Relaxed structures: amorphous SiO2/HfO2 with an oxide layer of 75% B and 25% Ac

Each slab has the added oxide between SiO2 below and HfO2 above. Learned potentials melted, quenched and relaxed it. DFT then relaxed only its middle, for up to 12 steps.

A slab (Ac2B6Hf24O108Si24), relaxed in r2SCAN:
164
Lattice="10.5 0 0 0 10.5 0 0 0 29" pbc="T T F"
O 3.771 7.743 5.307
O 9.585 5.311 5.41
O 9.465 2.635 5.533
O 9.933 0.17 5.585
O 1.26 6.575 5.584
O 5.697 9.625 5.587
O 1.648 9.165 5.684
O 7.476 1.032 5.947
Si 2.315 7.725 6.003
O 9.752 8.157 5.963
Si 10.224 6.617 6.148
O 6.062 6.858 6.078
Si 5.131 8.196 6.094
Si 9.016 1.282 6.301
O 4.958 1.707 6.284
Si 9.757 3.975 6.338
Si 0.182 9.459 6.301
Si 6.038 0.501 6.41
O 5.662 4.224 6.652
O 0.708 3.971 7.055
Si 4.71 3.021 7.222
O 3.136 3.356 7.25
Si 5.891 5.716 7.252
O 8.655 4.036 7.527
O 2.402 7.455 7.613
O 9.818 6.382 7.72
O 4.741 8.423 7.664
O 9.345 1.273 7.922
O 0.458 9.829 7.876
O 6.136 0.165 7.97
Si 1.774 3.389 8.12
O 4.539 5.926 8.143
O 7.151 5.95 8.241
Si 8.667 5.42 8.361
Si 3.788 7.325 8.42
O 1.317 1.88 8.551
Si 0.189 0.711 8.71
O 5.104 2.772 8.766
O 1.968 4.395 9.357
Si 6.729 10.27 9.403
O 7.927 9.11 9.472
O 9.117 5.253 9.887
O 6.962 1.242 10.049
O 3.508 7.597 9.97
Si 5.667 2.214 10.157
O 10.287 0.601 10.266
O 5.872 9.391 10.551
O 4.498 1.329 10.85
Si 7.191 8.436 10.814
O 2.16 0.237 11.023
Si 2.063 4.41 10.971
O 6.912 6.829 10.996
O 6.019 3.45 11.105
O 2.497 2.929 11.431
Si 9.614 5.248 11.408
O 3.063 5.56 11.508
Si 3.411 7.167 11.537
Si 0.621 0.081 11.572
Si 3.073 1.44 11.568
O 0.608 4.688 11.576
O 0.131 9.06 11.757
B 6.002 6.421 11.948
O 9.581 6.703 12.084
O 8.65 4.218 12.168
O 4.951 7.274 12.16
O 8.031 8.818 12.152
O 2.669 8.127 12.54
Si 9.513 8.231 12.541
Si 5.991 3.711 12.698
O 6.081 5.33 12.749
O 0.571 0.882 12.968
O 3.281 1.119 13.188
O 4.684 3.029 13.365
B 8.388 3.718 13.4
O 7.204 3.068 13.55
B 4.548 1.682 13.711
O 9.718 8.343 14.125
Ac 4.3 9.05 14.101
O 5.348 0.822 14.266
O 9.2 3.928 14.454
Hf 1.509 1.245 14.765
O 6.603 7.415 14.891
O 4.336 6.641 15.008
O 2.429 2.833 15.186
B 5.641 6.385 15.231
B 9.543 8.863 15.358
O 10.255 1.818 15.614
B 7.052 8.433 15.692
O 2.794 10.425 15.749
Si 9.751 3.322 15.833
O 6.137 5.235 15.805
O 10.478 9.63 15.969
O 8.369 8.62 16.059
O 0.366 4.455 16.21
O 6.166 9.351 16.169
Ac 2.929 4.896 16.316
O 8.817 3.431 17.2
O 1.341 1.411 17.648
O 4.988 1.38 17.581
O 1.118 6.643 17.561
O 5.126 6.749 17.639
Hf 3.128 0.318 17.668
O 8.355 0.733 17.77
Hf 6.403 5.233 17.787
Hf 10.316 10.471 17.791
O 8.388 6.108 17.851
Hf 6.444 10.438 17.868
Hf 10.283 5.114 18.027
O 4.621 4.131 18.065
O 1.74 9.524 18.409
O 1.74 4.24 18.487
O 4.496 9.537 18.451
O 9.85 8.835 18.845
O 6.896 8.867 19.007
Hf 8.43 2.4 19.084
O 6.861 3.664 19.102
Hf 5.053 2.599 19.203
Hf 1.305 7.724 19.155
Hf 1.27 2.58 19.306
Hf 8.382 7.532 19.271
Hf 4.965 7.771 19.25
O 9.974 3.68 19.469
O 3.171 1.592 19.592
O 6.617 1.197 19.682
O 10.15 1.155 19.669
O 3.131 6.957 19.701
O 6.584 6.419 19.753
O 10.188 6.456 19.77
O 1.386 2.447 21.371
O 4.892 2.446 21.365
O 8.39 2.447 21.368
O 1.391 7.698 21.381
O 4.893 7.699 21.381
O 8.394 7.701 21.382
O 1.392 5.172 21.569
O 4.892 5.172 21.564
O 8.391 5.174 21.57
O 1.39 10.42 21.568
O 4.891 10.419 21.568
O 8.391 10.419 21.575
Hf 3.141 1.036 21.851
Hf 6.64 1.035 21.853
Hf 10.14 1.038 21.857
Hf 3.142 6.289 21.862
Hf 6.641 6.29 21.861
Hf 10.142 6.29 21.863
Hf 4.891 3.699 22.95
Hf 1.39 3.7 22.955
Hf 8.389 3.699 22.953
Hf 1.391 8.954 22.964
Hf 4.89 8.953 22.965
Hf 8.391 8.951 22.968
O 3.142 2.407 23.32
O 6.639 2.405 23.322
O 10.137 2.407 23.328
O 3.141 7.66 23.335
O 6.642 7.657 23.337
O 10.144 7.659 23.338
O 3.142 4.848 23.383
O 6.638 4.846 23.382
O 10.14 4.847 23.383
O 3.14 10.103 23.386
O 6.637 10.1 23.389
O 10.142 10.102 23.39

A slab (Ac2B6Hf24O108Si24), relaxed in r2SCAN:
164
Lattice="10.5 0 0 0 10.5 0 0 0 29" pbc="T T F"
O 0.125 0.099 5.238
O 0.422 7.996 5.295
O 2.744 9.601 5.445
O 8.546 9.056 5.542
O 8.246 1.367 5.662
Si 1.164 9.407 5.704
O 7.656 3.997 5.847
O 8.871 6.288 5.805
Si 9.131 0.048 5.944
Si 9.46 7.758 6.025
O 4.395 0.877 6.395
O 6.388 6.367 6.382
O 4.925 8.612 6.46
Si 7.702 5.45 6.581
Si 3.871 9.848 6.63
Si 7.792 2.586 6.652
O 3.899 6.18 7.102
Si 5.206 7.167 7.143
O 3.931 3.467 7.206
O 6.352 2.299 7.306
O 1.158 9.436 7.315
Si 4.771 2.083 7.438
O 9.299 10.493 7.574
O 9.624 7.905 7.661
O 8.867 2.793 7.863
Si 3.706 4.853 8.038
Si 10.282 9.322 8.121
O 7.91 5.144 8.187
O 3.472 9.816 8.217
O 2.251 5.004 8.737
O 5.641 7.363 8.708
O 4.45 1.598 8.951
Si 8.786 3.986 8.974
O 4.735 5.014 9.267
O 10.293 4.411 9.432
Si 4.083 0.119 9.504
O 10.253 9.334 9.706
Si 5.02 6.486 9.944
Si 1.265 4.79 9.977
O 5.396 9.883 10.139
O 7.987 3.524 10.273
O 3.691 7.23 10.568
O 3.063 0.396 10.731
O 1.254 6.181 10.813
O 1.963 3.707 10.971
O 6.008 6.01 11.146
Si 10.446 9.039 11.274
Si 2.296 7.272 11.417
O 1.532 8.691 11.37
O 7.362 0.365 11.594
Si 6.033 9.944 11.641
Si 8.12 3.765 11.866
B 5.63 4.886 11.854
O 9.63 7.756 11.861
O 9.965 10.436 11.987
O 4.292 4.66 12.092
O 9.085 5.04 12.143
Si 3.422 0.724 12.288
Si 2.932 3.771 12.279
O 6.422 8.509 12.253
O 6.587 4.057 12.36
Si 8.644 0.76 12.497
O 8.74 2.39 12.492
O 4.883 0.098 12.587
O 3.408 2.287 12.604
Si 9.346 6.487 12.867
O 2.518 6.986 13.01
O 2.378 10.48 13.249
O 2.122 4.447 13.503
O 7.963 6.842 13.624
Si 6.643 7.795 13.73
O 0.13 6.242 13.852
O 8.441 0.314 14.041
Si 1.728 5.935 14.045
B 1.277 0.18 14.061
O 5.291 7.111 14.24
O 0.796 1.373 14.543
O 0.799 9.568 14.675
O 6.413 2.998 14.822
O 7.024 9.015 14.758
B 8.077 9.843 14.94
Ac 3.396 8.63 15.284
B 7.412 2.59 15.454
O 2.401 6.199 15.481
O 4.267 0.291 15.595
Ac 5.081 4.918 15.691
O 8.795 9.806 16.106
Hf 0.14 0.46 16.199
O 8.355 2.216 16.22
O 3.485 2.561 16.159
B 3.963 1.294 16.396
O 6.941 6.153 16.369
O 1.708 9.757 16.947
O 1.083 1.584 17.596
O 3.952 7.422 17.669
O 3.999 1.091 17.835
O 6.503 3.942 17.8
O 1.358 4.415 17.897
O 3.916 4.506 17.942
O 9.356 0.752 18.034
Hf 7.784 5.943 18.038
O 9.063 7.643 17.969
O 1.308 7.739 18.038
Hf 2.629 2.792 18.096
O 9.035 4.284 18.094
B 1.472 9.104 18.082
Hf 8.107 9.51 18.118
O 6.788 0.624 18.326
Hf 2.511 6.057 18.295
Hf 7.855 2.485 18.367
O 6.518 8.452 18.434
O 1.096 9.643 19.296
O 6.305 6.025 19.446
Hf 4.994 7.741 19.385
Hf 5.132 0.899 19.474
Hf 0.179 1.026 19.53
Hf 0.002 4.336 19.502
Hf 5.289 4.266 19.479
Hf 10.319 7.656 19.563
O 1.256 2.673 19.827
O 1.114 6.045 19.813
O 3.868 2.597 19.873
O 6.422 2.569 19.864
O 9.048 9.442 19.944
O 4.234 9.58 19.932
O 9.178 2.508 19.961
O 9.106 6.037 20.006
O 3.768 6.056 19.961
O 5.035 0.799 21.618
O 10.287 0.8 21.63
O 5.035 4.306 21.623
O 10.287 4.303 21.631
O 5.035 7.799 21.62
O 10.288 7.797 21.63
O 2.508 0.799 21.816
O 7.76 0.8 21.82
O 2.506 4.303 21.81
O 7.761 4.301 21.82
O 2.505 7.797 21.816
O 7.759 7.801 21.823
Hf 3.624 2.552 22.098
Hf 8.877 2.55 22.11
Hf 3.626 6.05 22.103
Hf 8.877 6.052 22.114
Hf 3.623 9.548 22.1
Hf 8.875 9.551 22.112
Hf 1.043 0.799 23.211
Hf 6.285 0.799 23.204
Hf 1.043 4.299 23.212
Hf 6.289 4.301 23.208
Hf 1.04 7.798 23.214
Hf 6.285 7.8 23.209
O 2.19 2.553 23.627
O 4.992 2.551 23.572
O 7.434 2.55 23.632
O 10.247 2.55 23.585
O 2.189 6.045 23.634
O 7.433 6.049 23.636
O 4.991 6.059 23.581
O 10.245 6.056 23.591
O 2.191 9.547 23.633
O 4.992 9.552 23.573
O 7.434 9.551 23.636
O 10.248 9.552 23.583

A slab (Ac2B6Hf24O108Si24), relaxed in r2SCAN:
164
Lattice="10.5 0 0 0 10.5 0 0 0 29" pbc="T T F"
O 7.008 1.477 5.342
O 7.602 4.289 5.375
O 7.91 9.407 5.427
O 3.692 1.853 5.542
O 3.615 4.779 5.642
O 8.846 6.849 5.6
O 2.352 7.379 5.718
O 5.194 10.15 5.746
O 0.074 8.82 5.95
O 2.514 9.981 6.044
Si 6.789 10.482 5.986
Si 7.038 2.917 6.112
Si 7.943 5.652 6.247
Si 9.007 8.393 6.153
Si 3.836 0.393 6.296
Si 3.943 3.288 6.297
Si 1.629 8.667 6.438
Si 2.973 6.073 6.465
O 6.534 6.389 6.559
O 5.534 3.272 6.652
O 1.665 5.462 7.216
O 8.116 2.613 7.278
O 2.869 3.189 7.526
O 4.109 6.675 7.471
O 8.678 5.124 7.611
O 6.96 10.434 7.607
O 0.127 3.354 7.83
O 8.649 8.45 7.751
O 3.984 0.674 7.901
Si 5.672 6.67 7.891
Si 1.584 4.051 7.994
Si 9.042 3.619 8.126
O 1.655 8.47 8.064
Si 7.398 9.168 8.527
O 6.181 8.06 8.586
O 5.913 5.393 8.859
Si 3.885 0.452 9.47
O 1.643 4.441 9.591
Si 2.05 8.733 9.612
O 8.873 3.273 9.656
O 2.418 10.32 9.829
O 5.029 9.874 9.939
O 7.876 9.507 10.024
O 4.076 1.916 10.129
O 3.387 7.928 10.068
O 6.673 2.158 10.518
Si 5.955 5.478 10.505
O 0.967 8.231 10.691
O 7.512 5.341 10.806
Si 4.739 8.444 10.788
Si 8.201 2.504 10.866
O 5.499 6.994 10.992
O 9.023 1.127 11.131
Si 5.204 2.521 11.116
Si 1.118 4.641 11.13
O 5.15 4.168 11.164
O 10.058 5.156 11.224
Si 8.325 10.178 11.42
O 1.859 5.96 11.799
O 1.337 3.277 11.935
Si 8.619 5.014 11.957
Si 1.232 7.418 12.102
O 8.434 3.364 12.211
O 4.74 9.191 12.246
O 9.526 9.481 12.216
O 7.059 10.378 12.384
O 5.04 1.55 12.45
Si 5.511 0.02 12.837
O 10.361 7.413 12.953
O 2.227 8.267 13.09
O 8.217 5.824 13.23
B 9.555 8.498 13.236
Ac 0.464 1.686 13.318
O 8.896 8.677 14.357
O 5.334 10.312 14.425
O 10.253 3.523 14.495
Si 2.377 8.772 14.621
O 2.231 10.439 14.628
B 9.147 3.176 15.117
O 3.897 8.488 15.115
B 5.105 9.136 15.114
O 8.839 1.786 15.32
Ac 8.017 6.705 15.328
O 8.238 4.085 15.563
O 1.235 8.325 15.659
B 1.966 0.472 15.901
O 1.224 1.599 15.875
O 6.567 2.322 15.871
O 6.099 8.6 15.878
B 7.698 1.487 16.049
O 6.122 4.856 16.063
B 6.982 3.756 16.161
O 7.621 0.643 17.114
O 2.284 10.377 17.108
O 9.838 6.938 17.573
Hf 0.792 8.594 17.63
O 7.214 3.547 17.702
O 1.908 3.595 17.704
O 1.878 6.799 17.725
O 7.134 6.91 17.719
O 9.914 3.5 17.763
O 4.616 6.914 17.801
O 10.229 10.444 17.76
O 4.951 10.473 17.772
Hf 0.688 1.878 17.871
O 4.704 3.415 17.87
Hf 5.831 8.557 17.905
Hf 5.952 1.772 18.043
Hf 0.733 5.198 18.147
Hf 5.881 5.231 18.082
O 7.428 8.953 19.078
Hf 3.389 10.45 19.15
Hf 8.744 0.012 19.154
O 2.156 1.6 19.235
Hf 3.263 3.449 19.245
Hf 8.562 7.029 19.204
O 2.141 8.816 19.168
Hf 8.534 3.491 19.268
Hf 3.219 6.953 19.256
O 7.397 1.681 19.449
O 7.388 5.231 19.523
O 2.085 5.194 19.636
O 9.893 8.671 19.639
O 4.641 1.676 19.702
O 9.935 1.752 19.651
O 4.582 5.213 19.71
O 9.894 5.276 19.683
O 4.633 8.701 19.667
O 3.498 3.47 21.342
O 8.748 3.46 21.343
O 3.497 6.978 21.345
O 8.748 6.963 21.346
O 3.498 10.476 21.349
O 8.747 10.459 21.348
O 0.777 3.467 21.544
O 6.027 3.467 21.538
O 0.775 6.972 21.545
O 6.027 6.97 21.54
O 0.777 10.469 21.544
O 6.027 10.467 21.541
Hf 4.912 1.718 21.827
Hf 10.163 1.716 21.829
Hf 4.915 5.219 21.823
Hf 10.165 5.216 21.829
Hf 4.91 8.719 21.831
Hf 10.161 8.719 21.832
Hf 2.252 3.47 22.93
Hf 7.5 3.462 22.928
Hf 2.249 6.973 22.932
Hf 7.498 6.963 22.931
Hf 2.248 10.472 22.935
Hf 7.496 10.462 22.932
O 3.545 1.725 23.304
O 8.792 1.711 23.3
O 3.548 5.222 23.296
O 8.797 5.207 23.301
O 3.543 8.723 23.305
O 8.792 8.708 23.306
O 1.102 1.721 23.36
O 6.351 1.715 23.355
O 1.107 5.221 23.355
O 6.354 5.216 23.352
O 1.1 8.724 23.361
O 6.35 8.715 23.358

A slab (Ac2B6Hf24O108Si24), relaxed in r2SCAN:
164
Lattice="10.5 0 0 0 10.5 0 0 0 29" pbc="T T F"
O 0.666 5.363 5.177
O 9.705 2.914 5.259
O 2.442 7.147 5.546
O 4.953 0.424 5.617
O 10.183 0.298 5.686
O 7.594 1.298 5.697
O 0.193 8.203 5.783
O 2.316 9.972 5.784
Si 9.18 1.547 6.035
Si 10.303 4.247 5.992
O 4.221 5.457 6.025
Si 0.956 6.766 6
O 5.508 2.968 6.153
O 4.506 8.368 6.245
Si 0.749 9.684 6.249
Si 6.073 1.426 6.299
O 6.653 5.391 6.29
Si 3.874 9.891 6.32
O 9.153 5.271 6.451
Si 3.725 6.947 6.482
Si 5.353 4.503 6.67
O 0.578 3.699 7.314
Si 7.882 5.614 7.296
O 9.308 1.839 7.634
O 0.909 6.389 7.599
O 6.154 0.969 7.865
O 7.91 7.113 7.946
O 0.769 9.697 7.882
O 3.804 10.355 7.884
O 3.369 6.848 8.079
O 5.13 4.514 8.291
Si 10.492 2.656 8.409
O 7.689 4.542 8.517
Si 4.909 0.551 8.834
O 1.204 1.643 8.787
Si 2.011 6.292 8.785
Si 0.953 0.09 9.261
Si 6.314 4.718 9.368
O 4.399 1.922 9.549
O 2.262 4.841 9.515
Si 7.685 7.111 9.552
O 9.902 3.447 9.697
O 6.342 6.246 9.915
O 1.579 7.294 9.957
O 2.253 10.122 10.147
O 5.301 10.093 10.082
O 7.529 8.563 10.204
O 8.95 6.386 10.263
O 10.27 0.103 10.362
O 6.217 3.661 10.555
Si 4.989 2.659 10.873
Si 2.436 4.379 11.084
Si 10.089 3.41 11.305
O 3.773 3.557 11.439
O 1.188 3.479 11.558
Si 1.638 7.108 11.557
Si 2.378 9.903 11.739
Si 5.281 10.462 11.672
O 5.663 1.536 11.838
Si 7.671 8.765 11.802
O 9.536 2.026 11.874
Si 9.262 6.326 11.857
Si 9.962 0.444 12.043
O 2.427 5.755 11.952
O 9.4 4.698 12.132
O 0.123 7.135 12.06
O 8.846 9.752 12.127
O 2.388 8.36 12.187
O 3.791 10.419 12.286
O 6.282 9.392 12.392
O 1.127 0.153 12.525
O 8.029 7.276 12.509
O 9.697 0.568 13.844
O 9.992 6.275 14.355
Hf 0.994 0.322 14.777
O 8.485 2.882 14.804
O 0.986 3.278 14.819
O 4.958 6.636 14.822
O 2.552 1.498 14.877
O 1.399 8.996 15.023
B 2.248 2.817 15.107
Hf 9.758 4.398 15.065
B 3.728 6.569 15.056
O 2.492 6.524 15.287
Hf 8.514 1.097 15.437
Ac 7.274 7.38 15.417
O 6.928 10.404 15.545
O 3.214 3.633 15.687
Hf 0.573 7.307 15.682
O 5.182 2.196 15.801
O 8.11 5.222 15.906
B 4.43 3.247 16.211
O 9.357 8.324 16.271
O 10.174 0.402 16.39
O 0.352 5.431 16.621
Hf 5.782 0.708 16.981
O 4.887 3.993 17.306
O 10.049 3.385 17.393
O 4.785 9.512 17.37
O 7.618 1.67 17.509
B 0.297 4.507 17.598
O 1.643 1.631 17.734
O 6.859 6.792 17.755
O 0.813 7.856 17.817
Hf 9.985 9.434 17.881
Ac 7.52 4.324 17.99
O 3.996 1.579 18.177
B 2.713 1.011 18.316
O 8.011 9.5 18.427
O 0.888 4.691 18.823
O 9.955 0.58 19.125
Hf 4.139 3.551 19.124
O 9.036 6.009 19.125
O 2.573 10.371 19.073
Hf 0.5 2.393 19.18
O 6.02 0.432 19.259
Hf 7.631 7.637 19.262
Hf 4.491 9.702 19.256
Hf 7.971 1.011 19.414
O 3.874 5.56 19.419
Hf 0.396 6.659 19.366
O 9.075 2.825 19.846
O 5.903 3.219 19.841
O 9.649 8.286 19.839
O 2.363 2.91 19.926
O 2.642 7.594 19.91
O 5.738 8.191 19.926
B 3.586 6.617 20.142
O 0.614 1.586 21.504
O 4.117 1.583 21.499
O 7.616 1.587 21.499
O 0.623 6.836 21.486
O 4.117 6.835 21.497
O 7.616 6.837 21.49
O 0.622 4.111 21.688
O 4.12 4.111 21.689
O 7.62 4.114 21.687
O 0.62 9.366 21.683
O 4.121 9.362 21.696
O 7.618 9.364 21.69
Hf 2.37 2.995 21.983
Hf 5.87 2.997 21.978
Hf 9.369 2.999 21.983
Hf 2.369 8.248 21.975
Hf 5.87 8.249 21.98
Hf 9.37 8.252 21.969
Hf 0.619 0.331 23.084
Hf 4.12 0.334 23.085
Hf 7.62 0.336 23.083
Hf 0.623 5.588 23.072
Hf 4.121 5.582 23.079
Hf 7.621 5.587 23.075
O 2.364 6.88 23.45
O 9.371 6.882 23.44
O 2.369 1.628 23.459
O 5.867 1.628 23.454
O 9.363 1.631 23.461
O 2.372 4.437 23.504
O 5.871 4.436 23.503
O 9.371 4.442 23.502
O 5.873 6.877 23.452
O 2.366 9.685 23.503
O 5.872 9.686 23.511
O 9.372 9.688 23.5

A slab (Ac2B6Hf24O108Si24), relaxed in r2SCAN:
164
Lattice="10.5 0 0 0 10.5 0 0 0 29" pbc="T T F"
O 9.567 7.525 5.136
O 6.724 8.22 5.114
O 1.742 6.793 5.591
O 4.538 7.1 5.635
Si 8.147 7.855 5.904
Si 0.199 6.823 6.114
Si 5.357 8.448 6.053
O 7.968 3.675 6.284
O 10.166 5.298 6.363
Si 3.17 6.574 6.364
O 4.016 9.436 6.395
O 6.979 1.038 6.576
O 5.403 3.307 6.564
O 3.407 5.007 6.615
O 7.877 6.436 6.748
O 8.493 9.266 6.686
Si 6.842 2.643 6.912
Si 8.683 5.002 6.97
O 6.141 8.973 7.41
Si 7.304 10.127 7.397
Si 4.506 4.257 7.531
O 0.11 7.643 7.516
O 3.148 7.397 7.768
Si 3.329 9.028 7.843
O 1.824 9.548 8.092
O 5.345 5.358 8.444
O 6.963 2.756 8.522
O 3.683 3.305 8.542
O 8.854 4.557 8.543
Si 0.592 8.653 8.68
O 7.638 0.006 8.924
O 9.391 1.949 9.169
O 4.172 9.455 9.159
O 10.077 9.801 9.163
Si 8.346 3.219 9.32
Si 8.998 0.409 9.666
O 5.667 7.362 9.825
O 1.151 7.837 9.95
Si 5.254 5.824 9.975
Si 3.351 3.706 10.103
O 3.777 5.266 10.345
Si 4.872 8.642 10.345
O 1.808 3.834 10.573
O 8.226 3.513 10.896
O 4.067 2.69 11.132
O 6.135 5.197 11.138
O 5.954 9.569 11.056
O 8.422 0.289 11.218
O 3.651 8.016 11.197
Si 2.05 7.773 11.289
Si 6.932 0.032 11.875
Si 1.434 4.757 11.865
O 1.777 6.324 11.89
O 10.372 4.58 11.965
O 6.108 1.441 12.088
Si 8.848 4.245 12.222
O 3.584 0.402 12.345
O 1.647 8.994 12.272
Si 4.497 1.773 12.39
O 8.149 5.67 12.531
Si 6.528 5.653 12.662
O 5.858 7.074 13.057
O 2.2 4.239 13.236
Si 2.602 9.933 13.188
O 6.972 9.979 13.4
O 8.677 3.265 13.504
O 6.119 4.513 13.716
O 4.5 2.335 13.892
O 1.492 0.256 14.037
O 0.482 2.949 14.148
O 9.408 1.187 14.197
O 3.566 8.997 14.171
O 9.908 9.057 14.178
B 1.404 3.882 14.339
Si 10.466 0.027 14.536
B 9.649 2.666 14.468
Hf 6.146 8.449 14.507
Ac 6.877 1.888 14.733
O 10.245 6.413 14.705
O 7.83 7.647 14.949
Si 9.41 7.752 15.02
Ac 4.277 4.663 15.142
O 2.571 7.078 15.261
B 2.999 8.374 15.341
O 1.737 4.467 15.527
O 9.189 3.005 15.821
O 5.239 7.108 15.876
O 6.205 9.85 16.072
O 0.04 0.025 16.158
Hf 0.993 6.266 16.264
O 2.926 9.124 16.439
O 5.827 3.159 16.589
O 9.881 7.914 16.608
B 4.842 6.891 17.134
B 0.647 0.626 17.175
O 0.74 1.9 17.539
O 4.311 5.705 17.566
Hf 9.482 3.595 17.706
B 6.242 2.899 17.849
O 0.499 5.015 17.851
O 8.271 5.148 17.919
O 1.548 7.361 17.933
Hf 6.245 9.539 18
O 8.136 10.467 18.001
O 7.577 2.565 18.139
O 4.89 7.861 18.165
O 0.978 10.184 18.211
O 4.388 10.44 18.243
Hf 9.499 8.95 18.321
Hf 2.811 9.008 18.458
O 7.605 8.035 18.571
O 5.401 2.756 18.922
O 9.748 2.44 19.498
Hf 8.1 6.229 19.519
Hf 8.126 1.187 19.635
Hf 1.016 1.334 19.644
O 2.626 2.384 19.609
Hf 0.981 6.174 19.557
Hf 4.293 6.175 19.632
O 9.887 7.541 19.613
Hf 4.278 1.33 19.682
O 2.952 7.644 19.921
O 6.304 0.123 19.969
O 2.705 5.08 20.076
O 6.217 5.538 20.054
O 2.637 10.368 20.115
O 9.674 10.367 20.069
O 9.757 5.114 20.161
O 4.483 1.086 21.747
O 7.976 1.091 21.747
O 0.98 6.334 21.742
O 4.475 6.336 21.745
O 7.975 6.339 21.742
O 0.971 1.084 21.75
O 0.977 3.804 21.938
O 4.476 3.807 21.935
O 7.976 3.812 21.942
O 0.974 9.057 21.94
O 4.475 9.058 21.944
O 7.975 9.062 21.939
Hf 2.726 4.923 22.226
Hf 6.225 4.925 22.225
Hf 9.727 4.923 22.225
Hf 2.725 10.171 22.23
Hf 6.225 10.177 22.232
Hf 9.725 10.177 22.231
Hf 0.975 2.338 23.333
Hf 4.477 2.339 23.329
Hf 7.976 2.339 23.334
Hf 0.974 7.584 23.328
Hf 4.474 7.586 23.331
Hf 7.974 7.589 23.327
O 2.728 1.042 23.7
O 6.23 1.044 23.707
O 9.723 1.043 23.708
O 2.726 6.29 23.7
O 6.224 6.293 23.699
O 9.728 6.293 23.697
O 2.726 3.484 23.756
O 6.223 3.487 23.754
O 9.727 3.486 23.757
O 2.722 8.733 23.759
O 6.226 8.735 23.757
O 9.723 8.734 23.755

A slab (Ac2B6Hf24O108Si24), relaxed in r2SCAN:
164
Lattice="10.5 0 0 0 10.5 0 0 0 29" pbc="T T F"
O 8.241 4.316 5.373
O 5.349 4.508 5.505
O 0.232 5.026 5.492
O 10.277 2.437 5.894
O 2.716 5.594 5.906
O 0.695 7.567 5.963
Si 9.689 3.949 6.078
O 0.072 10.287 6.141
Si 6.854 4.629 6.188
O 8.18 1.117 6.335
Si 1.188 6.043 6.31
O 2.595 9.152 6.322
Si 3.985 4.705 6.431
O 5.634 1.477 6.554
Si 0.996 9.025 6.629
Si 9.772 1.103 6.693
O 3.477 3.138 6.67
O 6.851 6.189 6.697
O 5.046 8.304 7.134
Si 7.044 1.832 7.25
O 6.988 3.467 7.339
Si 4.295 1.884 7.367
Si 3.743 9.258 7.471
Si 5.669 6.847 7.637
O 3.729 0.395 7.684
O 9.613 4.097 7.706
O 4.532 5.652 7.682
O 0.929 5.877 7.921
O 0.747 9.041 8.24
O 9.845 1.242 8.344
O 7.288 1.22 8.746
Si 10.188 5.199 8.744
O 4.702 2.615 8.751
O 3.22 8.6 8.864
O 8.946 6.193 9.029
O 6.398 7.083 9.062
Si 8.71 1.213 9.536
Si 1.75 8.925 9.528
O 2.616 3.796 9.744
Si 7.677 6.56 9.934
Si 4.116 3.301 10.051
O 0.104 4.468 10.092
O 1.638 10.382 10.282
O 4.991 4.542 10.499
O 1.434 7.685 10.533
O 8.884 10.381 10.471
O 8.741 2.447 10.616
Si 1.433 3.966 10.829
O 7.377 5.253 10.819
O 8.157 7.624 11.046
O 4.152 2.211 11.243
O 1.249 2.456 11.423
Si 1.41 0.827 11.592
Si 6.118 4.689 11.642
O 1.783 5.225 11.814
Si 1.417 6.821 11.924
Si 9.077 10.428 12.097
Si 8.208 2.606 12.173
O 6.672 3.202 12.175
O 0.108 0.358 12.397
O 10.393 6.948 12.465
Si 8.88 7.525 12.489
O 2.67 0.535 12.561
Si 4.047 1.397 12.6
O 8.109 1.058 12.718
O 5.273 0.371 12.845
O 5.543 5.395 12.926
O 2.487 7.458 12.946
O 8.859 9.077 12.932
O 9.077 3.405 13.254
O 4.442 8.772 13.308
O 8.055 6.608 13.556
B 3.478 7.917 13.75
B 4.927 9.945 13.818
O 3.872 2.259 13.961
Ac 5.607 3.857 14.702
B 7.515 6.851 14.782
O 3.178 5.202 15.095
O 3.517 7.606 15.092
O 4.895 10.346 15.143
O 7.677 8.123 15.316
O 1.627 10.256 15.293
Ac 9.552 2.82 15.485
Hf 2.957 1.189 15.596
O 7.266 1.931 15.607
O 1.645 2.728 15.642
O 6.903 5.909 15.552
B 3.264 6.435 15.693
O 0.149 5.055 16.318
Hf 2.013 4.462 16.604
O 10.068 8.291 16.623
Hf 6.185 0.704 16.674
O 4.65 1.993 16.73
Si 8.457 8.39 16.695
O 5.135 4.565 17.03
O 2.913 6.398 17.034
Hf 1.005 9.671 17.07
O 7.845 9.814 17.214
O 2.547 0.537 17.48
O 8.343 4.473 17.451
Hf 6.515 5.804 17.681
O 8.189 7.112 17.708
O 10.287 0.596 17.776
Hf 9.833 5.807 18.009
O 2.841 3.326 18.052
O 4.967 9.866 18.057
O 5.212 7.306 18.202
O 6.75 1.915 18.408
O 10.407 2.992 18.372
Hf 4.933 3.169 18.539
O 2.026 8.657 18.518
B 0.009 1.579 18.813
O 1.302 5.43 18.755
B 5.404 8.689 18.832
Hf 3.174 6.838 19.042
Hf 8.209 3.323 19.201
O 6.479 4.436 19.22
Hf 3.245 10.383 19.194
Hf 8.208 10.028 19.335
O 6.617 8.885 19.464
O 1.231 1.499 19.596
Hf 1.696 3.486 19.618
O 9.228 1.478 19.722
O 4.137 1.652 19.743
O 3.874 5.018 19.697
O 9.5 8.741 19.712
O 9.338 4.986 19.756
O 4.181 8.561 19.812
O 2.848 3.333 21.394
O 8.098 3.327 21.395
O 2.847 6.829 21.394
O 8.097 6.831 21.394
O 2.846 10.327 21.393
O 8.096 10.33 21.395
O 0.128 3.328 21.59
O 5.376 3.329 21.592
O 0.126 6.824 21.591
O 5.376 6.83 21.59
O 0.123 10.327 21.591
O 5.377 10.329 21.591
Hf 4.264 1.578 21.875
Hf 9.512 1.578 21.877
Hf 4.262 5.079 21.877
Hf 9.512 5.076 21.878
Hf 4.262 8.58 21.876
Hf 9.511 8.576 21.877
Hf 1.6 3.328 22.981
Hf 6.85 3.328 22.981
Hf 1.599 6.825 22.981
Hf 6.848 6.829 22.98
Hf 1.598 10.326 22.978
Hf 6.85 10.328 22.982
O 2.896 1.58 23.346
O 8.144 5.079 23.349
O 0.455 1.578 23.404
O 5.704 1.578 23.406
O 8.147 1.581 23.352
O 0.453 5.076 23.407
O 2.896 5.081 23.353
O 5.703 5.08 23.404
O 0.455 8.576 23.401
O 2.897 8.578 23.351
O 5.705 8.581 23.404
O 8.147 8.579 23.353
